Relaxed crystal structures

Sr2SnSe5 (P21212), relaxed in r2SCAN+rVV10:
{"group": "P2_12_12", "cell": {"a": 12.113, "b": 16.569, "c": 8.609}, "sites": [["Sr", "4c", 0.1154, 0.1786, 0.2555], ["Sr", "4c", 0.1185, 0.1793, 0.758], ["Sr", "4c", 0.2461, 0.4305, 0.2426], ["Sr", "4c", 0.2484, 0.4292, 0.74], ["Sn", "4c", 0.0529, 0.6051, 0.5068], ["Sn", "4c", 0.09, 0.672, 0.9859], ["Se", "2a", 0, 0, 0.3462], ["Se", "2a", 0, 0, 0.8393], ["Se", "2b", 0, 0.5, 0.2789], ["Se", "2b", 0, 0.5, 0.727], ["Se", "4c", 0.0574, 0.8904, 0.5117], ["Se", "4c", 0.061, 0.8917, 0.0104], ["Se", "4c", 0.1208, 0.3255, 0.9954], ["Se", "4c", 0.1314, 0.3186, 0.4949], ["Se", "4c", 0.1267, 0.736, 0.7183], ["Se", "4c", 0.1317, 0.7488, 0.2328], ["Se", "4c", 0.2418, 0.0726, 0.5133], ["Se", "4c", 0.2462, 0.5697, 0.9875]]}

SrInSnBr5 (P21/c), relaxed in r2SCAN+rVV10:
{"group": "P2_1/c", "cell": {"a": 9.166, "b": 8.342, "c": 12.95, "beta": 90.42}, "sites": [["In", "4e", 0.5058, 0.0373, 0.1636], ["Sr", "4e", 0.0008, 0.0358, 0.1764], ["Sn", "4e", 0.2537, 0.4521, 0.9991], ["Br", "4e", 0.9561, 0.1657, 0.4054], ["Br", "4e", 0.2239, 0.0361, 0.9984], ["Br", "4e", 0.5429, 0.1729, 0.4129], ["Br", "4e", 0.2313, 0.3141, 0.221], ["Br", "4e", 0.7743, 0.3407, 0.1831]]}

SrSnS2 (R-3m), relaxed in r2SCAN+rVV10:
{"group": "R-3m", "cell": {"a": 4.192, "c": 20.6}, "sites": [["Sr", "3a", 0, 0, 0], ["Sn", "3b", 0, 0, 0.5], ["S", "6c", 0, 0, 0.2489]]}

BaSrSn2S4 (Pc), relaxed in r2SCAN+rVV10:
{"group": "Pc", "cell": {"a": 6.014, "b": 11.973, "c": 6.141, "beta": 96.28}, "sites": [["Sr", "2a", 0.0443, 0.8736, 0.2611], ["Ba", "2a", 0.943, 0.6293, 0.7429], ["Sn", "2a", 0.4535, 0.3739, 0.6948], ["Sn", "2a", 0.5259, 0.1182, 0.289], ["S", "2a", 0.0993, 0.8806, 0.7632], ["S", "2a", 0.8778, 0.6352, 0.2344], ["S", "2a", 0.4277, 0.413, 0.1054], ["S", "2a", 0.5509, 0.0945, 0.8659]]}

BaSrSn2S4 (Pc), relaxed in r2SCANh:
{"group": "Pc", "cell": {"a": 6.055, "b": 12.104, "c": 6.173, "beta": 95.83}, "sites": [["Sr", "2a", 0.0443, 0.875, 0.2611], ["Ba", "2a", 0.9584, 0.6284, 0.7456], ["Sn", "2a", 0.4697, 0.3753, 0.7021], ["Sn", "2a", 0.5242, 0.1171, 0.2841], ["S", "2a", 0.1011, 0.8806, 0.7616], ["S", "2a", 0.8904, 0.6355, 0.2379], ["S", "2a", 0.445, 0.4145, 0.1102], ["S", "2a", 0.549, 0.0926, 0.8644]]}

SrSnF4 (Pcca), relaxed in r2SCAN+rVV10:
{"group": "Pcca", "cell": {"a": 5.841, "b": 10.987, "c": 5.843}, "sites": [["Sr", "4c", 0, 0.1208, 0.25], ["Sn", "4c", 0, 0.6317, 0.25], ["F", "4c", 0, 0.8218, 0.25], ["F", "4d", 0.25, 0, 0.0023], ["F", "8f", 0.1806, 0.3071, 0.4307]]}

Sr8Sn8HF31 (P1), relaxed in r2SCAN+rVV10:
{"group": "P1", "cell": {"a": 8.135, "b": 8.147, "c": 11.519, "alpha": 89.06, "beta": 90.9, "gamma": 94.68}, "sites": [["Sr", "1a", 0.1205, 0.8885, 0.379], ["Sr", "1a", 0.631, 0.3969, 0.3793], ["Sr", "1a", 0.6341, 0.8857, 0.3807], ["Sr", "1a", 0.1326, 0.3872, 0.3781], ["Sr", "1a", 0.3908, 0.1294, 0.622], ["Sr", "1a", 0.8891, 0.6298, 0.624], ["Sr", "1a", 0.3798, 0.637, 0.6212], ["Sr", "1a", 0.8842, 0.1392, 0.6214], ["Sn", "1a", 0.3501, 0.1197, 0.1489], ["Sn", "1a", 0.8573, 0.6217, 0.142], ["Sn", "1a", 0.8476, 0.1248, 0.1434], ["Sn", "1a", 0.3492, 0.6282, 0.1433], ["Sn", "1a", 0.6167, 0.3599, 0.8593], ["Sn", "1a", 0.1152, 0.8605, 0.8594], ["Sn", "1a", 0.6204, 0.8534, 0.8588], ["Sn", "1a", 0.1243, 0.3537, 0.859], ["H", "1a", 0.3168, 0.1616, 0.3022], ["F", "1a", 0.097, -0.002, 0.1625], ["F", "1a", 0.608, 0.5128, 0.1648], ["F", "1a", 0.7376, 0.8762, 0.1668], ["F", "1a", 0.2325, 0.3801, 0.1655], ["F", "1a", 0.508, 0.1105, 0.8351], ["F", "1a", 0.0047, 0.6108, 0.8381], ["F", "1a", 0.3694, 0.7427, 0.8357], ["F", "1a", 0.8738, 0.2449, 0.836], ["F", "1a", 0.6199, 0.1544, 0.2403], ["F", "1a", 0.1181, 0.6546, 0.2368], ["F", "1a", 0.3867, 0.8791, 0.2402], ["F", "1a", 0.8874, 0.3878, 0.2361], ["F", "1a", 0.1515, 0.1236, 0.7639], ["F", "1a", 0.6505, 0.6223, 0.7662], ["F", "1a", 0.879, 0.8942, 0.766], ["F", "1a", 0.3826, 0.392, 0.7646], ["F", "1a", 0.824, 0.6696, 0.3178], ["F", "1a", 0.9067, 0.0871, 0.3181], ["F", "1a", 0.4029, 0.5788, 0.3174], ["F", "1a", 0.665, 0.3262, 0.6843], ["F", "1a", 0.1603, 0.8247, 0.6842], ["F", "1a", 0.5767, 0.905, 0.6835], ["F", "1a", 0.0825, 0.4102, 0.6842], ["F", "1a", 0.3773, 0.8877, 0.4902], ["F", "1a", 0.8817, 0.3872, 0.4924], ["F", "1a", 0.6324, 0.1354, 0.4916], ["F", "1a", 0.1311, 0.633, 0.4918], ["F", "1a", 0.3829, 0.3805, 0.5062], ["F", "1a", 0.8819, 0.8839, 0.5112], ["F", "1a", 0.6301, 0.636, 0.5104], ["F", "1a", 0.1337, 0.136, 0.5048]]}

K8Sr8Sn8HCl39 (P1), relaxed in r2SCAN+rVV10:
{"group": "P1", "cell": {"a": 8.654, "b": 15.85, "c": 12.357, "alpha": 90.14, "beta": 90.25, "gamma": 89.82}, "sites": [["K", "1a", 0.508, 0.0235, 0.167], ["K", "1a", 0.5014, 0.2735, 0.3362], ["K", "1a", 0.5047, 0.4829, 0.8267], ["K", "1a", 0.5094, 0.2295, 0.6678], ["K", "1a", 0.5094, 0.5243, 0.1669], ["K", "1a", 0.5015, 0.7753, 0.3333], ["K", "1a", 0.4985, 0.9784, 0.8334], ["K", "1a", 0.5107, 0.73, 0.665], ["Sr", "1a", 0.0081, 0.0182, 0.1736], ["Sr", "1a", 1.0052, 0.2673, 0.3244], ["Sr", "1a", 1.0078, 0.4866, 0.8257], ["Sr", "1a", 0.0082, 0.2383, 0.678], ["Sr", "1a", 0.0046, 0.5161, 0.1729], ["Sr", "1a", 1.0048, 0.7667, 0.3242], ["Sr", "1a", 1.0033, 0.9886, 0.8261], ["Sr", "1a", 0.0067, 0.7372, 0.6749], ["Sn", "1a", 0.2833, 0.2377, 0.0049], ["Sn", "1a", 0.7524, 0.4778, 0.5003], ["Sn", "1a", 0.7491, 0.2741, 0.0013], ["Sn", "1a", 0.2581, 0.0264, 0.4995], ["Sn", "1a", 0.26, 0.7282, 0.9984], ["Sn", "1a", 0.7528, 0.9785, 0.5008], ["Sn", "1a", 0.7525, 0.7762, 0.0007], ["Sn", "1a", 0.2596, 0.5261, 0.4973], ["H", "1a", 0.4355, 0.3101, 0.0636], ["Cl", "1a", 0.9597, 0.0842, 0.3999], ["Cl", "1a", 0.0437, 0.3354, 0.0982], ["Cl", "1a", 0.0526, 0.4207, 0.5985], ["Cl", "1a", 0.9476, 0.1738, 0.9036], ["Cl", "1a", 0.9589, 0.5822, 0.3987], ["Cl", "1a", 0.0526, 0.8325, 0.099], ["Cl", "1a", 0.0532, 0.9207, 0.5994], ["Cl", "1a", 0.9615, 0.6694, 0.9009], ["Cl", "1a", 0.2277, 0.0155, 0.9987], ["Cl", "1a", 0.7839, 0.27, 0.5023], ["Cl", "1a", 0.7784, 0.4873, -0.0001], ["Cl", "1a", 0.2285, 0.235, 0.4995], ["Cl", "1a", 0.2351, 0.5157, 0.9994], ["Cl", "1a", 0.7832, 0.7692, 0.5009], ["Cl", "1a", 0.7804, 0.9843, 0.0021], ["Cl", "1a", 0.2287, 0.7337, 0.4979], ["Cl", "1a", 0.5508, 0.0865, 0.4127], ["Cl", "1a", 0.462, 0.4168, 0.5842], ["Cl", "1a", 0.5483, 0.1664, 0.9134], ["Cl", "1a", 0.5502, 0.5874, 0.4131], ["Cl", "1a", 0.4618, 0.8355, 0.0884], ["Cl", "1a", 0.4617, 0.9178, 0.5872], ["Cl", "1a", 0.5514, 0.6693, 0.9088], ["Cl", "1a", 0.2437, 0.1586, 0.2229], ["Cl", "1a", 0.7648, 0.4057, 0.2765], ["Cl", "1a", 0.7733, 0.3484, 0.781], ["Cl", "1a", 0.2357, 0.0981, 0.7223], ["Cl", "1a", 0.2378, 0.6551, 0.221], ["Cl", "1a", 0.7743, 0.9068, 0.278], ["Cl", "1a", 0.7738, 0.848, 0.7785], ["Cl", "1a", 0.2395, 0.597, 0.7191], ["Cl", "1a", 0.7771, 0.171, 0.181], ["Cl", "1a", 0.2362, 0.4194, 0.3142], ["Cl", "1a", 0.2395, 0.3364, 0.8179], ["Cl", "1a", 0.7795, 0.0839, 0.6802], ["Cl", "1a", 0.7782, 0.6709, 0.1806], ["Cl", "1a", 0.2311, 0.921, 0.3192], ["Cl", "1a", 0.2314, 0.8322, 0.819], ["Cl", "1a", 0.7813, 0.5831, 0.6801]]}

K8Sr8Sn8HCl38F (P1), relaxed in r2SCAN+rVV10:
{"group": "P1", "cell": {"a": 8.587, "b": 15.875, "c": 12.355, "alpha": 90.32, "beta": 90.27, "gamma": 89.55}, "sites": [["K", "1a", 0.508, 0.0235, 0.167], ["K", "1a", 0.5073, 0.2758, 0.3294], ["K", "1a", 0.5113, 0.4899, 0.8181], ["K", "1a", 0.5145, 0.2355, 0.6744], ["K", "1a", 0.5168, 0.5273, 0.16], ["K", "1a", 0.5059, 0.7774, 0.3269], ["K", "1a", 0.5053, 0.9919, 0.8261], ["K", "1a", 0.5145, 0.7363, 0.6598], ["Sr", "1a", 0.0086, 0.0232, 0.1668], ["Sr", "1a", 0.0088, 0.2693, 0.3137], ["Sr", "1a", 0.0133, 0.4921, 0.8185], ["Sr", "1a", 0.0124, 0.2426, 0.6702], ["Sr", "1a", 0.0136, 0.5172, 0.1651], ["Sr", "1a", 0.0092, 0.7701, 0.3166], ["Sr", "1a", 0.007, 0.9936, 0.8203], ["Sr", "1a", 0.0116, 0.7429, 0.6687], ["Sn", "1a", 0.2982, 0.241, -0.0075], ["Sn", "1a", 0.7592, 0.4805, 0.493], ["Sn", "1a", 0.7333, 0.2763, 0.9838], ["Sn", "1a", 0.262, 0.0322, 0.4923], ["Sn", "1a", 0.264, 0.7322, 0.9911], ["Sn", "1a", 0.7559, 0.9814, 0.4954], ["Sn", "1a", 0.7553, 0.7812, -0.005], ["Sn", "1a", 0.2656, 0.53, 0.4897], ["H", "1a", 0.4433, 0.3152, 0.0554], ["F", "1a", 0.5615, 0.2061, 0.9004], ["Cl", "1a", 0.9617, 0.0886, 0.3926], ["Cl", "1a", 0.064, 0.3349, 0.086], ["Cl", "1a", 0.0593, 0.4244, 0.5931], ["Cl", "1a", 0.946, 0.1772, 0.8946], ["Cl", "1a", 0.9637, 0.5856, 0.3901], ["Cl", "1a", 0.0558, 0.838, 0.0927], ["Cl", "1a", 0.0578, 0.9259, 0.5951], ["Cl", "1a", 0.9648, 0.6744, 0.8928], ["Cl", "1a", 0.2333, 0.0184, 0.9927], ["Cl", "1a", 0.788, 0.2741, 0.4952], ["Cl", "1a", 0.7852, 0.4915, 0.9928], ["Cl", "1a", 0.2338, 0.2383, 0.4924], ["Cl", "1a", 0.2434, 0.5207, 0.9911], ["Cl", "1a", 0.787, 0.7735, 0.4943], ["Cl", "1a", 0.7773, 0.992, -0.0051], ["Cl", "1a", 0.2337, 0.7382, 0.491], ["Cl", "1a", 0.5531, 0.0898, 0.4071], ["Cl", "1a", 0.4682, 0.4207, 0.5778], ["Cl", "1a", 0.5551, 0.5901, 0.4048], ["Cl", "1a", 0.4651, 0.8379, 0.0851], ["Cl", "1a", 0.4662, 0.9231, 0.5822], ["Cl", "1a", 0.5561, 0.6743, 0.9016], ["Cl", "1a", 0.2482, 0.161, 0.2141], ["Cl", "1a", 0.7738, 0.4078, 0.267], ["Cl", "1a", 0.7778, 0.3546, 0.7727], ["Cl", "1a", 0.2423, 0.1042, 0.7184], ["Cl", "1a", 0.2431, 0.6583, 0.2135], ["Cl", "1a", 0.7772, 0.9102, 0.2719], ["Cl", "1a", 0.7766, 0.8541, 0.7726], ["Cl", "1a", 0.245, 0.6024, 0.712], ["Cl", "1a", 0.7722, 0.1739, 0.1721], ["Cl", "1a", 0.2433, 0.4224, 0.3082], ["Cl", "1a", 0.2464, 0.3407, 0.8128], ["Cl", "1a", 0.7781, 0.0883, 0.6745], ["Cl", "1a", 0.7833, 0.675, 0.1722], ["Cl", "1a", 0.2349, 0.9255, 0.314], ["Cl", "1a", 0.2384, 0.8371, 0.8131], ["Cl", "1a", 0.7856, 0.5873, 0.6714]]}

K8Sr8PbSn7HCl38F (P1), relaxed in r2SCAN+rVV10:
{"group": "P1", "cell": {"a": 8.582, "b": 15.814, "c": 12.393, "alpha": 90.35, "beta": 90.41, "gamma": 89.91}, "sites": [["K", "1a", 0.508, 0.0235, 0.167], ["K", "1a", 0.5006, 0.2786, 0.3268], ["K", "1a", 0.5065, 0.4915, 0.8118], ["K", "1a", 0.5125, 0.238, 0.6658], ["K", "1a", 0.5121, 0.5309, 0.1564], ["K", "1a", 0.5022, 0.7787, 0.323], ["K", "1a", 0.5119, 1.0009, 0.8232], ["K", "1a", 0.5107, 0.7389, 0.6567], ["Sr", "1a", 0.0068, 0.0233, 0.1643], ["Sr", "1a", 0.0026, 0.2722, 0.3108], ["Sr", "1a", 0.0063, 0.4912, 0.8149], ["Sr", "1a", 0.0074, 0.2449, 0.6675], ["Sr", "1a", 0.0076, 0.5179, 0.1603], ["Sr", "1a", 0.0058, 0.7712, 0.313], ["Sr", "1a", 0.0079, 0.9974, 0.8171], ["Sr", "1a", 0.008, 0.745, 0.6661], ["Pb", "1a", 0.2818, 0.2309, 0.9867], ["Sn", "1a", 0.7028, 0.2753, 0.9895], ["Sn", "1a", 0.7536, 0.4822, 0.4898], ["Sn", "1a", 0.2597, 0.0347, 0.4898], ["Sn", "1a", 0.261, 0.7337, 0.9865], ["Sn", "1a", 0.7531, 0.9828, 0.4926], ["Sn", "1a", 0.7531, 0.7835, 0.9906], ["Sn", "1a", 0.2602, 0.5331, 0.4856], ["H", "1a", 0.4781, 0.3002, 0.054], ["F", "1a", 0.5521, 0.1925, 0.901], ["Cl", "1a", 0.9568, 0.0902, 0.3865], ["Cl", "1a", 0.0572, 0.3366, 0.0879], ["Cl", "1a", 0.0545, 0.4269, 0.5875], ["Cl", "1a", 0.9576, 0.1761, 0.8887], ["Cl", "1a", 0.9594, 0.5873, 0.3849], ["Cl", "1a", 0.0554, 0.8413, 0.0882], ["Cl", "1a", 0.0538, 0.9285, 0.5926], ["Cl", "1a", 0.9598, 0.6755, 0.8898], ["Cl", "1a", 0.24, 0.0271, 0.9902], ["Cl", "1a", 0.7831, 0.2755, 0.4903], ["Cl", "1a", 0.7764, 0.4906, 0.989], ["Cl", "1a", 0.2279, 0.2397, 0.4881], ["Cl", "1a", 0.2387, 0.5206, 0.987], ["Cl", "1a", 0.7839, 0.7757, 0.4911], ["Cl", "1a", 0.7787, 0.9941, 0.9926], ["Cl", "1a", 0.2296, 0.7413, 0.4881], ["Cl", "1a", 0.5489, 0.092, 0.4049], ["Cl", "1a", 0.4624, 0.4227, 0.5718], ["Cl", "1a", 0.5513, 0.5924, 0.4005], ["Cl", "1a", 0.4627, 0.8397, 0.0813], ["Cl", "1a", 0.4632, 0.9266, 0.5812], ["Cl", "1a", 0.5519, 0.6762, 0.8977], ["Cl", "1a", 0.2425, 0.1618, 0.2105], ["Cl", "1a", 0.7652, 0.4095, 0.2631], ["Cl", "1a", 0.7702, 0.3562, 0.7644], ["Cl", "1a", 0.2462, 0.1067, 0.7136], ["Cl", "1a", 0.2385, 0.6604, 0.2088], ["Cl", "1a", 0.7747, 0.9107, 0.2681], ["Cl", "1a", 0.7744, 0.8569, 0.7698], ["Cl", "1a", 0.239, 0.6046, 0.7098], ["Cl", "1a", 0.7597, 0.1761, 0.1691], ["Cl", "1a", 0.2391, 0.4255, 0.3058], ["Cl", "1a", 0.2438, 0.3412, 0.8048], ["Cl", "1a", 0.7773, 0.0905, 0.6698], ["Cl", "1a", 0.7803, 0.6767, 0.1672], ["Cl", "1a", 0.2328, 0.927, 0.3108], ["Cl", "1a", 0.2356, 0.841, 0.8115], ["Cl", "1a", 0.7811, 0.5895, 0.6675]]}

K8Sr9Sn7HCl38F (P1), relaxed in r2SCAN+rVV10:
{"group": "P1", "cell": {"a": 8.606, "b": 15.778, "c": 12.421, "alpha": 90.42, "beta": 90.59, "gamma": 90.03}, "sites": [["K", "1a", 0.508, 0.0235, 0.167], ["K", "1a", 0.4976, 0.2786, 0.3246], ["K", "1a", 0.5051, 0.4896, 0.8105], ["K", "1a", 0.5119, 0.2392, 0.6577], ["K", "1a", 0.5084, 0.528, 0.1569], ["K", "1a", 0.5001, 0.7778, 0.3224], ["K", "1a", 0.5095, 0.9939, 0.8243], ["K", "1a", 0.5101, 0.7362, 0.655], ["Sr", "1a", 0.0046, 0.0208, 0.1668], ["Sr", "1a", 0.0018, 0.2728, 0.3119], ["Sr", "1a", 0.0039, 0.4884, 0.8144], ["Sr", "1a", 0.0063, 0.2447, 0.6662], ["Sr", "1a", 0.0042, 0.5163, 0.1593], ["Sr", "1a", 0.0038, 0.7697, 0.3131], ["Sr", "1a", 0.0064, 0.9967, 0.8163], ["Sr", "1a", 0.0069, 0.7437, 0.6662], ["Sr", "1a", 0.2605, 0.2211, 0.9837], ["Sn", "1a", 0.6831, 0.2768, 1.007], ["Sn", "1a", 0.7516, 0.4814, 0.4902], ["Sn", "1a", 0.2599, 0.0335, 0.4905], ["Sn", "1a", 0.2597, 0.7322, 0.9868], ["Sn", "1a", 0.7519, 0.982, 0.4935], ["Sn", "1a", 0.7522, 0.7817, 0.9904], ["Sn", "1a", 0.2577, 0.5333, 0.4846], ["H", "1a", 0.4931, 0.3044, 0.0827], ["F", "1a", 0.5222, 0.1886, 0.9307], ["Cl", "1a", 0.9559, 0.0888, 0.388], ["Cl", "1a", 0.0509, 0.3366, 0.0921], ["Cl", "1a", 0.0546, 0.4266, 0.5847], ["Cl", "1a", 0.9663, 0.1743, 0.8857], ["Cl", "1a", 0.9579, 0.5867, 0.384], ["Cl", "1a", 0.0545, 0.8407, 0.0883], ["Cl", "1a", 0.0519, 0.9283, 0.5932], ["Cl", "1a", 0.958, 0.6745, 0.8908], ["Cl", "1a", 0.2385, 0.0299, 0.9907], ["Cl", "1a", 0.7817, 0.2743, 0.4885], ["Cl", "1a", 0.7722, 0.4895, 0.9885], ["Cl", "1a", 0.227, 0.2384, 0.4875], ["Cl", "1a", 0.2359, 0.5193, 0.9868], ["Cl", "1a", 0.7833, 0.7753, 0.4909], ["Cl", "1a", 0.7796, 0.9949, 0.9926], ["Cl", "1a", 0.2273, 0.7413, 0.4883], ["Cl", "1a", 0.5467, 0.0912, 0.4056], ["Cl", "1a", 0.4607, 0.423, 0.5698], ["Cl", "1a", 0.5505, 0.5922, 0.4002], ["Cl", "1a", 0.4609, 0.84, 0.0799], ["Cl", "1a", 0.462, 0.9245, 0.5805], ["Cl", "1a", 0.5495, 0.6756, 0.8971], ["Cl", "1a", 0.2377, 0.1604, 0.2097], ["Cl", "1a", 0.7621, 0.4095, 0.2646], ["Cl", "1a", 0.7706, 0.3565, 0.7585], ["Cl", "1a", 0.252, 0.1058, 0.715], ["Cl", "1a", 0.2365, 0.6598, 0.208], ["Cl", "1a", 0.7726, 0.9095, 0.2684], ["Cl", "1a", 0.7738, 0.8556, 0.7696], ["Cl", "1a", 0.2361, 0.604, 0.7109], ["Cl", "1a", 0.7577, 0.1757, 0.1746], ["Cl", "1a", 0.2373, 0.4259, 0.3068], ["Cl", "1a", 0.2436, 0.3388, 0.8032], ["Cl", "1a", 0.7737, 0.0897, 0.6712], ["Cl", "1a", 0.7774, 0.6758, 0.1666], ["Cl", "1a", 0.2319, 0.9261, 0.3112], ["Cl", "1a", 0.233, 0.8411, 0.8125], ["Cl", "1a", 0.7809, 0.5894, 0.6676]]}

K7NaSr8PbSn7HCl38F (P1), relaxed in r2SCAN+rVV10:
{"group": "P1", "cell": {"a": 8.543, "b": 15.767, "c": 12.434, "alpha": 90.54, "beta": 90.28, "gamma": 90.33}, "sites": [["K", "1a", 0.508, 0.0235, 0.167], ["K", "1a", 0.4971, 0.2773, 0.3241], ["K", "1a", 0.5, 0.4902, 0.8153], ["Na", "1a", 0.4955, 0.2582, 0.6444], ["K", "1a", 0.5065, 0.5291, 0.1577], ["K", "1a", 0.4996, 0.7781, 0.3255], ["K", "1a", 0.5179, 1.0127, 0.8297], ["K", "1a", 0.5062, 0.7403, 0.6622], ["Sr", "1a", 0.0075, 0.0217, 0.1697], ["Sr", "1a", -0.0003, 0.2728, 0.3154], ["Sr", "1a", -0.0015, 0.4883, 0.8162], ["Sr", "1a", 0, 0.2435, 0.669], ["Sr", "1a", 0.0023, 0.5172, 0.1618], ["Sr", "1a", 0.0027, 0.7706, 0.3166], ["Sr", "1a", 0.0103, 0.9985, 0.8191], ["Sr", "1a", 0.0037, 0.7449, 0.6703], ["Pb", "1a", 0.2778, 0.2297, 0.9893], ["Sn", "1a", 0.6991, 0.2711, 0.9962], ["Sn", "1a", 0.7467, 0.4813, 0.4921], ["Sn", "1a", 0.2623, 0.0358, 0.4953], ["Sn", "1a", 0.2576, 0.7327, 0.989], ["Sn", "1a", 0.7516, 0.9832, 0.4966], ["Sn", "1a", 0.751, 0.7838, 0.9933], ["Sn", "1a", 0.253, 0.535, 0.4876], ["H", "1a", 0.475, 0.3019, 0.0568], ["F", "1a", 0.5497, 0.1769, 0.9275], ["Cl", "1a", 0.9574, 0.0913, 0.3912], ["Cl", "1a", 0.0528, 0.3357, 0.0924], ["Cl", "1a", 0.0451, 0.4249, 0.5903], ["Cl", "1a", 0.9573, 0.1755, 0.8896], ["Cl", "1a", 0.9545, 0.5869, 0.3873], ["Cl", "1a", 0.0542, 0.84, 0.0933], ["Cl", "1a", 0.0527, 0.9288, 0.5974], ["Cl", "1a", 0.9551, 0.6738, 0.8918], ["Cl", "1a", 0.2382, 0.027, 0.9934], ["Cl", "1a", 0.7702, 0.2743, 0.493], ["Cl", "1a", 0.7708, 0.4875, 0.9903], ["Cl", "1a", 0.2311, 0.2416, 0.4921], ["Cl", "1a", 0.232, 0.5193, 0.9879], ["Cl", "1a", 0.7802, 0.7751, 0.4952], ["Cl", "1a", 0.7833, 0.9924, 0.997], ["Cl", "1a", 0.2268, 0.7404, 0.4919], ["Cl", "1a", 0.5474, 0.0901, 0.4047], ["Cl", "1a", 0.4557, 0.4239, 0.5758], ["Cl", "1a", 0.5446, 0.5915, 0.4025], ["Cl", "1a", 0.4611, 0.8389, 0.0847], ["Cl", "1a", 0.4624, 0.9285, 0.5883], ["Cl", "1a", 0.5479, 0.6753, 0.9004], ["Cl", "1a", 0.2407, 0.1625, 0.2126], ["Cl", "1a", 0.7602, 0.4087, 0.2654], ["Cl", "1a", 0.7492, 0.3482, 0.7648], ["Cl", "1a", 0.2544, 0.1127, 0.7153], ["Cl", "1a", 0.2354, 0.6592, 0.2118], ["Cl", "1a", 0.7725, 0.9098, 0.2718], ["Cl", "1a", 0.7718, 0.8575, 0.7746], ["Cl", "1a", 0.2329, 0.6034, 0.712], ["Cl", "1a", 0.7598, 0.1753, 0.1752], ["Cl", "1a", 0.2346, 0.4258, 0.3088], ["Cl", "1a", 0.2427, 0.3393, 0.8039], ["Cl", "1a", 0.7743, 0.0919, 0.6711], ["Cl", "1a", 0.7765, 0.6752, 0.1698], ["Cl", "1a", 0.2319, 0.9265, 0.3159], ["Cl", "1a", 0.2331, 0.8404, 0.8157], ["Cl", "1a", 0.7747, 0.5878, 0.6701]]}

K8Sr8PbSn7HCl38F (P1), relaxed in r2SCAN:
{"group": "P1", "cell": {"a": 8.645, "b": 16.032, "c": 12.525, "alpha": 90.37, "beta": 90.53, "gamma": 89.9}, "sites": [["K", "1a", 0.508, 0.0235, 0.167], ["K", "1a", 0.4996, 0.279, 0.3285], ["K", "1a", 0.5069, 0.4949, 0.8125], ["K", "1a", 0.5117, 0.2426, 0.6651], ["K", "1a", 0.5135, 0.5342, 0.1564], ["K", "1a", 0.5019, 0.7789, 0.3236], ["K", "1a", 0.5144, 0.0076, 0.8245], ["K", "1a", 0.5101, 0.7432, 0.6575], ["Sr", "1a", 0.0081, 0.0223, 0.1655], ["Sr", "1a", 0.0009, 0.2727, 0.3113], ["Sr", "1a", 0.0056, 0.4943, 0.8149], ["Sr", "1a", 0.0072, 0.2487, 0.6677], ["Sr", "1a", 0.0088, 0.5178, 0.1609], ["Sr", "1a", 0.0047, 0.7713, 0.3139], ["Sr", "1a", 0.0074, 1.0014, 0.8169], ["Sr", "1a", 0.0084, 0.7484, 0.6666], ["Pb", "1a", 0.2742, 0.2323, 0.9881], ["Sn", "1a", 0.6952, 0.2741, 0.9914], ["Sn", "1a", 0.7538, 0.4876, 0.4885], ["Sn", "1a", 0.2591, 0.0336, 0.4927], ["Sn", "1a", 0.2596, 0.7388, 0.9887], ["Sn", "1a", 0.7537, 0.9882, 0.4907], ["Sn", "1a", 0.7542, 0.7824, 0.9885], ["Sn", "1a", 0.2586, 0.5321, 0.4881], ["H", "1a", 0.4766, 0.2977, 0.054], ["F", "1a", 0.5495, 0.1914, 0.9044], ["Cl", "1a", 0.955, 0.0913, 0.3846], ["Cl", "1a", 0.0585, 0.3374, 0.0911], ["Cl", "1a", 0.0551, 0.4299, 0.589], ["Cl", "1a", 0.9574, 0.1783, 0.8855], ["Cl", "1a", 0.9588, 0.5883, 0.3839], ["Cl", "1a", 0.0558, 0.842, 0.0905], ["Cl", "1a", 0.0535, 0.9317, 0.5944], ["Cl", "1a", 0.9593, 0.6784, 0.8884], ["Cl", "1a", 0.2375, 0.0294, 0.9904], ["Cl", "1a", 0.7845, 0.2774, 0.4902], ["Cl", "1a", 0.7795, 0.4929, 0.9896], ["Cl", "1a", 0.2245, 0.2416, 0.488], ["Cl", "1a", 0.2361, 0.5221, 0.9875], ["Cl", "1a", 0.7857, 0.7777, 0.4918], ["Cl", "1a", 0.783, 0.996, 0.9934], ["Cl", "1a", 0.2272, 0.7436, 0.4888], ["Cl", "1a", 0.5471, 0.0922, 0.4041], ["Cl", "1a", 0.4628, 0.4266, 0.573], ["Cl", "1a", 0.5507, 0.5931, 0.4002], ["Cl", "1a", 0.4634, 0.8401, 0.0823], ["Cl", "1a", 0.4636, 0.9308, 0.583], ["Cl", "1a", 0.551, 0.6796, 0.8973], ["Cl", "1a", 0.2387, 0.1626, 0.2095], ["Cl", "1a", 0.7663, 0.4111, 0.2642], ["Cl", "1a", 0.7722, 0.3595, 0.7642], ["Cl", "1a", 0.2455, 0.1092, 0.7121], ["Cl", "1a", 0.2359, 0.6619, 0.2082], ["Cl", "1a", 0.7765, 0.9118, 0.2696], ["Cl", "1a", 0.7769, 0.8594, 0.7716], ["Cl", "1a", 0.2365, 0.6069, 0.7091], ["Cl", "1a", 0.7564, 0.1782, 0.1679], ["Cl", "1a", 0.2367, 0.427, 0.309], ["Cl", "1a", 0.2425, 0.3426, 0.8069], ["Cl", "1a", 0.7781, 0.0931, 0.6672], ["Cl", "1a", 0.7825, 0.6783, 0.1656], ["Cl", "1a", 0.2313, 0.9281, 0.3134], ["Cl", "1a", 0.2323, 0.8434, 0.8142], ["Cl", "1a", 0.7826, 0.592, 0.6657]]}
